Relaxed structures: amorphous Si0.6Y0.4O1.1N0.47 on 4H-SiC

The learned potential PET-MAD made the insulator by melting and quenching. DFT then relaxed each cell, the stacks only partly.

A periodic stack with two interfaces, and hydrogen caps where the channel is cut (C120H24N22O51Si144Y16), relaxed in r2SCAN:
377
Lattice="9.2284 5.328 0 -9.2284 5.328 0 0 0 44.5398" pbc="T T T"
Si 1.555 2.637 0.028
Si -3.12 5.252 0.035
Si 3.074 5.312 0.04
Si 1.518 7.929 0
Si -1.511 2.644 0.079
Si -0.001 5.286 0.13
Si 4.576 7.985 0.068
C 7.665 4.449 0.501
C -6.127 7.065 0.549
C -3.076 1.776 0.628
C 4.613 4.395 0.575
C -3.074 7.052 0.607
C -0.042 7.082 0.607
C 1.542 9.713 0.586
C 0.016 1.742 0.66
C -4.641 4.411 0.687
C -1.546 4.425 0.656
C 1.547 4.413 0.667
C 3.056 7.076 0.687
Si 0.004 1.763 2.52
Si -4.628 4.437 2.538
Si -1.541 4.441 2.541
Si 1.545 4.432 2.542
Si 4.617 4.428 2.49
Si 7.685 4.448 2.461
Si -6.144 7.094 2.479
Si -3.077 7.095 2.498
Si -0.012 7.103 2.515
Si 3.071 7.104 2.537
Si 6.156 7.1 2.519
Si 1.543 9.757 2.485
C -1.538 0.888 3.142
C 1.538 0.888 3.142
C -6.152 3.552 3.142
C -3.076 3.552 3.142
C 0 3.552 3.142
C 3.076 3.552 3.142
C 6.152 3.552 3.142
C -4.614 6.216 3.142
C -1.538 6.216 3.142
C 1.538 6.216 3.142
C 4.614 6.216 3.142
C 0 8.88 3.142
Si -1.538 0.888 5.036
Si 1.538 0.888 5.036
Si -6.152 3.552 5.036
Si -3.076 3.552 5.036
Si 0 3.552 5.036
Si 3.076 3.552 5.036
Si 6.152 3.552 5.036
Si -4.614 6.216 5.036
Si -1.538 6.216 5.036
Si 1.538 6.216 5.036
Si 4.614 6.216 5.036
Si 0 8.88 5.036
C -3.076 1.776 5.666
C 0 1.776 5.666
C 3.076 1.776 5.666
C -7.69 4.44 5.666
C -4.614 4.44 5.666
C -1.538 4.44 5.666
C 1.538 4.44 5.666
C 4.614 4.44 5.666
C 7.69 4.44 5.666
C -3.076 7.104 5.666
C 0 7.104 5.666
C 3.076 7.104 5.666
Si -3.076 1.776 7.554
Si 0 1.776 7.554
Si 3.076 1.776 7.554
Si -7.69 4.44 7.554
Si -4.614 4.44 7.554
Si -1.538 4.44 7.554
Si 1.538 4.44 7.554
Si 4.614 4.44 7.554
Si 7.69 4.44 7.554
Si -3.076 7.104 7.554
Si 0 7.104 7.554
Si 3.076 7.104 7.554
C 0 0 8.178
C -4.614 2.664 8.178
C -1.538 2.664 8.178
C 1.538 2.664 8.178
C 4.614 2.664 8.178
C -6.152 5.328 8.178
C -3.076 5.328 8.178
C 0 5.328 8.178
C 3.076 5.328 8.178
C 6.152 5.328 8.178
C -1.538 7.992 8.178
C 1.538 7.992 8.178
Si 0 0 10.071
Si -4.614 2.664 10.071
Si -1.538 2.664 10.071
Si 1.538 2.664 10.071
Si 4.614 2.664 10.071
Si -6.152 5.328 10.071
Si -3.076 5.328 10.071
Si 0 5.328 10.071
Si 3.076 5.328 10.071
Si 6.152 5.328 10.071
Si -1.538 7.992 10.071
Si 1.538 7.992 10.071
C -3.076 1.776 10.702
C 0 1.776 10.702
C 3.076 1.776 10.702
C -7.69 4.44 10.702
C -4.614 4.44 10.702
C -1.538 4.44 10.702
C 1.538 4.44 10.702
C 4.614 4.44 10.702
C 7.69 4.44 10.702
C -3.076 7.104 10.702
C 0 7.104 10.702
C 3.076 7.104 10.702
H -3.076 1.776 11.772
H 0 1.776 11.772
H 3.076 1.776 11.772
H -7.69 4.44 11.772
H -4.614 4.44 11.772
H -1.538 4.44 11.772
H 1.538 4.44 11.772
H 4.614 4.44 11.772
H 7.69 4.44 11.772
H -3.076 7.104 11.772
H 0 7.104 11.772
H 3.076 7.104 11.772
H -3.076 1.776 15.632
H 0 1.776 15.632
H 3.076 1.776 15.632
H -7.69 4.44 15.632
H -4.614 4.44 15.632
H -1.538 4.44 15.632
H 1.538 4.44 15.632
H 4.614 4.44 15.632
H 7.69 4.44 15.632
H -3.076 7.104 15.632
H 0 7.104 15.632
H 3.076 7.104 15.632
C -3.076 1.776 16.702
C 0 1.776 16.702
C 3.076 1.776 16.702
C -7.69 4.44 16.702
C -4.614 4.44 16.702
C -1.538 4.44 16.702
C 1.538 4.44 16.702
C 4.614 4.44 16.702
C 7.69 4.44 16.702
C -3.076 7.104 16.702
C 0 7.104 16.702
C 3.076 7.104 16.702
Si 0 0 17.333
Si -4.614 2.664 17.333
Si -1.538 2.664 17.333
Si 1.538 2.664 17.333
Si 4.614 2.664 17.333
Si -6.152 5.328 17.333
Si -3.076 5.328 17.333
Si 0 5.328 17.333
Si 3.076 5.328 17.333
Si 6.152 5.328 17.333
Si -1.538 7.992 17.333
Si 1.538 7.992 17.333
C 0 0 19.227
C -4.614 2.664 19.227
C -1.538 2.664 19.227
C 1.538 2.664 19.227
C 4.614 2.664 19.227
C -6.152 5.328 19.227
C -3.076 5.328 19.227
C 0 5.328 19.227
C 3.076 5.328 19.227
C 6.152 5.328 19.227
C -1.538 7.992 19.227
C 1.538 7.992 19.227
Si -3.076 1.776 19.85
Si 0 1.776 19.85
Si 3.076 1.776 19.85
Si -7.69 4.44 19.85
Si -4.614 4.44 19.85
Si -1.538 4.44 19.85
Si 1.538 4.44 19.85
Si 4.614 4.44 19.85
Si 7.69 4.44 19.85
Si -3.076 7.104 19.85
Si 0 7.104 19.85
Si 3.076 7.104 19.85
C -3.076 1.776 21.738
C 0 1.776 21.738
C 3.076 1.776 21.738
C -7.69 4.44 21.738
C -4.614 4.44 21.738
C -1.538 4.44 21.738
C 1.538 4.44 21.738
C 4.614 4.44 21.738
C 7.69 4.44 21.738
C -3.076 7.104 21.738
C 0 7.104 21.738
C 3.076 7.104 21.738
Si -1.538 0.888 22.369
Si 1.538 0.888 22.369
Si -6.152 3.552 22.369
Si -3.076 3.552 22.369
Si 0 3.552 22.369
Si 3.076 3.552 22.369
Si 6.152 3.552 22.369
Si -4.614 6.216 22.369
Si -1.538 6.216 22.369
Si 1.538 6.216 22.369
Si 4.614 6.216 22.369
Si 0 8.88 22.369
C -1.538 0.888 24.262
C 1.538 0.888 24.262
C -6.152 3.552 24.262
C -3.076 3.552 24.262
C 0 3.552 24.262
C 3.076 3.552 24.262
C 6.152 3.552 24.262
C -4.614 6.216 24.262
C -1.538 6.216 24.262
C 1.538 6.216 24.262
C 4.614 6.216 24.262
C 0 8.88 24.262
Si -3.076 1.787 24.881
Si -0.004 1.779 24.862
Si -4.614 4.447 24.873
Si -1.542 4.43 24.911
Si 1.532 4.446 24.885
Si 4.615 4.445 24.864
Si 7.683 4.449 24.903
Si -6.144 7.103 24.911
Si -3.062 7.112 24.924
Si -0.002 7.11 24.886
Si 3.079 7.105 24.905
Si 1.547 9.756 24.912
C 0.009 1.789 26.722
C -4.612 4.477 26.722
C 4.608 4.463 26.704
C -0.003 7.132 26.745
C -3.085 1.826 26.75
C 3.096 1.794 26.843
C -1.545 4.419 26.83
C 1.512 4.468 26.773
C 7.675 4.511 26.824
C 3.093 7.112 26.818
C -3.029 7.145 26.863
C 1.562 9.744 26.857
Si 0.034 0.034 27.315
Si 1.528 2.693 27.343
Si -4.604 2.718 27.386
Si 4.651 2.729 27.416
Si -3.077 5.344 27.405
Si 3.066 5.317 27.371
Si -0.036 5.365 27.381
Si 6.077 5.415 27.393
Si -1.546 2.614 27.451
Si -6.113 5.329 27.451
Si 1.542 7.922 27.475
Si -1.469 8.085 27.487
O 0.171 0.179 29.037
O 1.317 2.624 28.964
O -4.553 2.972 29.013
O 4.739 3.039 29.021
O 3.11 5.104 28.991
O -3.259 5.265 29.034
O -0.173 5.569 29.001
O -5.913 5.186 29.108
N 5.726 5.607 29.071
O 1.456 7.599 29.108
N -1.458 2.223 29.166
N -1.032 8.29 29.19
Si 4.507 4.547 29.64
Si 0.119 1.885 29.739
Si -4.525 4.473 29.701
Si 0.035 6.997 29.771
Si -0.566 9.69 30.112
Si 6.652 6.591 30.197
O 7.509 5.259 30.79
O 0.385 1.706 31.268
O -4.445 4.449 31.303
O 4.415 4.5 31.251
O -0.281 6.771 31.316
O 0.502 9.434 31.268
O -5.733 7.259 31.381
N -3.172 2.068 31.503
Si 3.335 3.404 31.943
O 1.882 4.052 31.898
Y -6.997 5.67 32.034
Si -3.191 3.642 32.226
N -1.736 4.52 32.253
Si -1.105 6.032 32.61
Y 0.198 3.326 32.955
Y -0.733 9.108 33.232
Y 5.098 6.315 33.326
O -1.975 7.214 33.276
O 3.866 3.409 33.521
O 0.271 5.771 33.543
O -6.625 4.312 33.603
O -3.725 3.276 33.724
N 1.69 1.729 33.812
N 6.421 4.562 34.038
N -0.648 0.519 34.153
O 3.012 6.285 34.217
Si 2.689 2.847 34.575
Si 1.518 5.741 34.62
O 0.657 8.566 34.948
Si 0.652 1.089 35.023
N 1.673 4.101 35.007
Y -3.587 8.176 35.031
Si 2.144 9.308 35.093
Si 7.244 5.515 35.195
O 6.084 6.679 35.5
O 3.624 2.119 35.665
O -1.559 4.847 35.761
O -7.622 5.37 35.927
O -0.032 2.156 36.046
Y -3.31 3.457 36.107
O 1.168 6.299 36.14
O -1.86 7.518 36.219
N 3.251 8.556 36.15
Y 3.682 6.031 36.505
O 7.889 4.959 36.631
O 5.023 4.3 36.705
Si -2.018 6.008 36.8
Y 0.397 4.158 36.965
Y -0.009 8.242 37.057
O -3.568 5.678 37.177
Y -5.811 6.615 37.691
Si 3.36 8.656 37.846
O -1.565 3.355 38.013
Y -0.721 1.273 38.108
O -0.944 6.074 38.052
N 4.763 7.701 38.065
O 1.323 2.401 38.234
N 2.872 5.024 38.467
N -6.232 4.727 38.633
O 2.114 7.659 38.681
Y 5.126 4.377 38.852
O 4.035 2.581 39.303
O -0.213 9.836 39.345
Si 2.581 6.262 39.542
Y -1.896 4.789 39.725
N 6.728 6.449 39.689
Si 5.393 7.512 39.666
Y 2.113 3.27 39.945
Y 1.721 9.478 40.179
N 4.102 6.538 40.498
N -3.803 3.709 40.556
N 1.32 5.96 40.612
O 1.673 1.039 40.653
O -0.19 3.549 40.729
O 6.205 3.699 40.797
O -2.689 6.441 40.899
Y 7.737 5.165 41.098
Si -3.006 7.725 41.753
Si -4.41 4.157 42.059
Si 1.526 6.11 42.208
Si -7.535 6.213 42.24
Si 4.378 6.402 42.175
Si 0.016 3.407 42.279
N -6.079 5.222 42.685
N -8.964 5.4 42.746
N 1.464 2.604 42.809
O 5.78 5.624 42.819
O -4.327 7.839 42.798
O -1.725 8.012 42.834
O 0.232 5.076 42.939
N 3.028 5.51 42.856
O 1.354 7.602 42.904
N 4.476 7.987 42.895
O -1.32 2.82 42.985
O -3.297 4.98 42.978
Si -4.568 7.931 44.427
Si 0.037 10.633 44.43
Si -6.129 5.247 44.452
Si 6.087 5.364 44.473
Si -1.585 7.974 44.471

A periodic stack with two interfaces, and hydrogen caps where the channel is cut (C120H24N22O51Si144Y16), relaxed in r2SCAN:
377
Lattice="9.2284 5.328 0 -9.2284 5.328 0 0 0 44.7128" pbc="T T T"
Si -1.617 2.725 0.014
Si 1.493 2.677 0.001
Si 6.127 5.349 0.033
Si -3.034 5.361 0.045
Si 0.012 5.362 0.003
Si 4.564 7.931 0.02
Si 3.058 5.323 0.086
C 3.062 1.802 0.543
C -4.612 4.43 0.549
C -0.047 1.818 0.622
C 1.521 4.438 0.625
C -7.699 4.502 0.585
C 7.695 4.476 0.604
C -3.093 7.14 0.603
C -0.044 7.132 0.606
C -3.102 1.792 0.657
C 4.601 4.449 0.679
C -1.52 4.471 0.67
C 3.017 7.111 0.658
Si -0.009 1.782 2.519
Si 3.076 1.783 2.48
Si -4.616 4.434 2.488
Si -1.53 4.444 2.532
Si 1.536 4.436 2.523
Si 4.613 4.436 2.529
Si 7.694 4.445 2.509
Si -7.692 4.455 2.493
Si -3.077 7.114 2.501
Si -0.015 7.107 2.504
Si 3.066 7.105 2.527
Si 6.147 7.105 2.528
C -1.538 0.888 3.142
C 1.538 0.888 3.142
C -6.152 3.552 3.142
C -3.076 3.552 3.142
C 0 3.552 3.142
C 3.076 3.552 3.142
C 6.152 3.552 3.142
C -4.614 6.216 3.142
C -1.538 6.216 3.142
C 1.538 6.216 3.142
C 4.614 6.216 3.142
C 0 8.88 3.142
Si -1.538 0.888 5.036
Si 1.538 0.888 5.036
Si -6.152 3.552 5.036
Si -3.076 3.552 5.036
Si 0 3.552 5.036
Si 3.076 3.552 5.036
Si 6.152 3.552 5.036
Si -4.614 6.216 5.036
Si -1.538 6.216 5.036
Si 1.538 6.216 5.036
Si 4.614 6.216 5.036
Si 0 8.88 5.036
C -3.076 1.776 5.666
C 0 1.776 5.666
C 3.076 1.776 5.666
C -7.69 4.44 5.666
C -4.614 4.44 5.666
C -1.538 4.44 5.666
C 1.538 4.44 5.666
C 4.614 4.44 5.666
C 7.69 4.44 5.666
C -3.076 7.104 5.666
C 0 7.104 5.666
C 3.076 7.104 5.666
Si -3.076 1.776 7.554
Si 0 1.776 7.554
Si 3.076 1.776 7.554
Si -7.69 4.44 7.554
Si -4.614 4.44 7.554
Si -1.538 4.44 7.554
Si 1.538 4.44 7.554
Si 4.614 4.44 7.554
Si 7.69 4.44 7.554
Si -3.076 7.104 7.554
Si 0 7.104 7.554
Si 3.076 7.104 7.554
C 0 0 8.178
C -4.614 2.664 8.178
C -1.538 2.664 8.178
C 1.538 2.664 8.178
C 4.614 2.664 8.178
C -6.152 5.328 8.178
C -3.076 5.328 8.178
C 0 5.328 8.178
C 3.076 5.328 8.178
C 6.152 5.328 8.178
C -1.538 7.992 8.178
C 1.538 7.992 8.178
Si 0 0 10.071
Si -4.614 2.664 10.071
Si -1.538 2.664 10.071
Si 1.538 2.664 10.071
Si 4.614 2.664 10.071
Si -6.152 5.328 10.071
Si -3.076 5.328 10.071
Si 0 5.328 10.071
Si 3.076 5.328 10.071
Si 6.152 5.328 10.071
Si -1.538 7.992 10.071
Si 1.538 7.992 10.071
C -3.076 1.776 10.702
C 0 1.776 10.702
C 3.076 1.776 10.702
C -7.69 4.44 10.702
C -4.614 4.44 10.702
C -1.538 4.44 10.702
C 1.538 4.44 10.702
C 4.614 4.44 10.702
C 7.69 4.44 10.702
C -3.076 7.104 10.702
C 0 7.104 10.702
C 3.076 7.104 10.702
H -3.076 1.776 11.772
H 0 1.776 11.772
H 3.076 1.776 11.772
H -7.69 4.44 11.772
H -4.614 4.44 11.772
H -1.538 4.44 11.772
H 1.538 4.44 11.772
H 4.614 4.44 11.772
H 7.69 4.44 11.772
H -3.076 7.104 11.772
H 0 7.104 11.772
H 3.076 7.104 11.772
H -3.076 1.776 15.632
H 0 1.776 15.632
H 3.076 1.776 15.632
H -7.69 4.44 15.632
H -4.614 4.44 15.632
H -1.538 4.44 15.632
H 1.538 4.44 15.632
H 4.614 4.44 15.632
H 7.69 4.44 15.632
H -3.076 7.104 15.632
H 0 7.104 15.632
H 3.076 7.104 15.632
C -3.076 1.776 16.702
C 0 1.776 16.702
C 3.076 1.776 16.702
C -7.69 4.44 16.702
C -4.614 4.44 16.702
C -1.538 4.44 16.702
C 1.538 4.44 16.702
C 4.614 4.44 16.702
C 7.69 4.44 16.702
C -3.076 7.104 16.702
C 0 7.104 16.702
C 3.076 7.104 16.702
Si 0 0 17.333
Si -4.614 2.664 17.333
Si -1.538 2.664 17.333
Si 1.538 2.664 17.333
Si 4.614 2.664 17.333
Si -6.152 5.328 17.333
Si -3.076 5.328 17.333
Si 0 5.328 17.333
Si 3.076 5.328 17.333
Si 6.152 5.328 17.333
Si -1.538 7.992 17.333
Si 1.538 7.992 17.333
C 0 0 19.227
C -4.614 2.664 19.227
C -1.538 2.664 19.227
C 1.538 2.664 19.227
C 4.614 2.664 19.227
C -6.152 5.328 19.227
C -3.076 5.328 19.227
C 0 5.328 19.227
C 3.076 5.328 19.227
C 6.152 5.328 19.227
C -1.538 7.992 19.227
C 1.538 7.992 19.227
Si -3.076 1.776 19.85
Si 0 1.776 19.85
Si 3.076 1.776 19.85
Si -7.69 4.44 19.85
Si -4.614 4.44 19.85
Si -1.538 4.44 19.85
Si 1.538 4.44 19.85
Si 4.614 4.44 19.85
Si 7.69 4.44 19.85
Si -3.076 7.104 19.85
Si 0 7.104 19.85
Si 3.076 7.104 19.85
C -3.076 1.776 21.738
C 0 1.776 21.738
C 3.076 1.776 21.738
C -7.69 4.44 21.738
C -4.614 4.44 21.738
C -1.538 4.44 21.738
C 1.538 4.44 21.738
C 4.614 4.44 21.738
C 7.69 4.44 21.738
C -3.076 7.104 21.738
C 0 7.104 21.738
C 3.076 7.104 21.738
Si -1.538 0.888 22.369
Si 1.538 0.888 22.369
Si -6.152 3.552 22.369
Si -3.076 3.552 22.369
Si 0 3.552 22.369
Si 3.076 3.552 22.369
Si 6.152 3.552 22.369
Si -4.614 6.216 22.369
Si -1.538 6.216 22.369
Si 1.538 6.216 22.369
Si 4.614 6.216 22.369
Si 0 8.88 22.369
C -1.538 0.888 24.262
C 1.538 0.888 24.262
C -6.152 3.552 24.262
C -3.076 3.552 24.262
C 0 3.552 24.262
C 3.076 3.552 24.262
C 6.152 3.552 24.262
C -4.614 6.216 24.262
C -1.538 6.216 24.262
C 1.538 6.216 24.262
C 4.614 6.216 24.262
C 0 8.88 24.262
Si -3.079 7.099 24.847
Si -3.075 1.781 24.948
Si -0.008 1.769 24.887
Si 3.073 1.78 24.892
Si -4.611 4.427 24.92
Si -1.533 4.442 24.905
Si 1.54 4.435 24.883
Si 4.627 4.443 24.888
Si 0.005 7.096 24.878
Si 3.081 7.084 24.935
Si -1.538 9.767 24.868
Si 1.541 9.756 24.881
C -3.079 7.075 26.703
C -1.524 9.744 26.725
C -0.017 1.738 26.778
C 3.074 1.782 26.813
C -4.603 4.408 26.827
C 1.547 4.398 26.758
C 4.673 4.42 26.778
C -1.509 4.452 26.807
C 0.007 7.08 26.758
C 1.554 9.729 26.752
C -3.063 1.784 26.895
C 3.083 7.023 26.859
Si -4.576 7.971 27.306
Si -1.54 7.957 27.299
Si 0.012 10.601 27.328
Si 1.491 2.636 27.386
Si 3.111 5.178 27.436
Si -6.154 5.304 27.399
Si -3.067 5.323 27.381
Si 0.063 5.337 27.428
Si 1.524 7.948 27.416
Si -1.512 2.692 27.471
Si 6.211 5.316 27.497
Si 4.597 7.956 27.582
O 1.221 2.652 29.047
O 3.203 4.605 29.034
O -6.303 5.333 28.983
O -3.025 5.615 29.009
N -1.671 8.002 29.019
O -0.086 10.437 29.005
O -1.284 2.969 29.099
O -4.395 7.909 29.068
N 1.466 7.881 29.135
N 6.411 5.207 29.186
N 0.31 5.281 29.174
N 4.446 7.912 29.284
Si -1.463 9.628 29.602
Si -2.922 7.065 29.727
Si 0.056 3.662 29.812
Si 2.959 8.193 30.014
Si 3.795 3.493 30.102
Si 0.995 6.559 30.185
Y -7.559 5.936 30.561
O 2.977 2.35 30.918
Y 5.285 6.309 30.928
O 2.622 6.767 30.926
O -1.007 9.33 31.13
O -6.539 3.993 31.171
O 4.409 4.324 31.329
O -3.078 7.096 31.278
N 0.155 3.639 31.476
O -1.656 1.108 31.612
N 0.191 6.605 31.69
Si 8.205 5.129 32.334
Si 0.247 5.049 32.456
N -8.579 5.346 32.743
Y 1.634 8.27 32.828
Y -1.918 2.944 32.973
Y 3.071 3.353 33.013
N 5.442 6.945 33.075
Y -1.871 7.229 33.093
O -1.09 5.019 33.376
O 7.368 4.342 33.488
O 1.582 4.969 33.481
Si 0.603 0.897 34.215
O -0.836 1.694 34.339
O -3.244 6.207 34.293
Si 4.593 7.393 34.43
O 1.895 1.834 34.504
O 0.055 7.777 34.494
N 2.95 7.818 34.511
O 4.356 3.297 34.56
O -3.681 3.522 34.831
Y 6.836 5.507 35.325
Si -3.504 5.086 35.38
O 0.309 10.427 35.425
Y 1.89 5.952 35.475
N 4.747 6.319 35.841
Si 0.01 8.771 35.782
O -4.933 5.444 36.073
Y 3.485 2.27 36.169
O -2.234 4.979 36.42
O -1.506 8.946 36.465
Y -5.662 3.384 36.714
O 3.084 4.422 36.793
O 0.354 5.462 36.998
N 1.184 8.588 36.954
O -1.52 1.087 37.275
Si 4.07 5.637 37.31
Si -1.117 5.025 37.568
O -3.583 2.93 37.805
Y -8.873 5.277 37.905
O 2.153 1.255 38.122
N 3.119 6.817 38.089
Si -2.232 2.185 38.273
O 5.234 4.867 38.327
O -4.551 7.226 38.29
N -0.98 3.486 38.48
O -1.383 6.321 38.542
Y -2.48 8.18 38.543
Y 0.901 7.085 38.58
O -5.482 4.593 38.652
Si -5.664 6.171 38.863
O -0.302 9.093 39.316
Y 4.423 8.01 39.715
N 6.526 6.791 39.757
Si 5.668 5.351 39.936
Si -0.381 3.525 40.061
O 1.061 4.375 40.533
N 6.195 3.824 40.616
O -5.751 6.429 40.558
O -0.054 2.061 40.805
N 4.231 5.715 40.846
O -6.773 4.007 40.885
O 0.398 6.888 40.851
N -1.294 4.598 41.026
N -4.104 4.187 41.319
Y 3.212 3.424 41.383
Si -5.599 4.96 41.495
Si 0.097 5.47 41.493
Y 0.368 8.993 41.487
Si -2.592 4.183 42.047
Si 6.128 3.662 42.312
Si -0.218 1.974 42.435
Si 4.52 6.038 42.463
N 4.733 2.828 42.897
O -0.092 0.374 42.98
O 1.261 2.625 43.017
N -1.623 2.805 42.979
N 5.978 5.271 43.026
O -6.064 5.426 43.002
O -1.695 8.307 42.993
O 3.162 5.271 43.133
O 0.235 5.394 43.092
O 4.513 7.536 43.125
O 1.372 8.131 43.134
O -2.731 5.368 43.169
Si 4.611 2.705 44.615
Si -6.138 5.348 44.633
Si -0.02 0.069 44.701
Si -1.566 8.04 44.678
Si 1.494 8.031 44.702
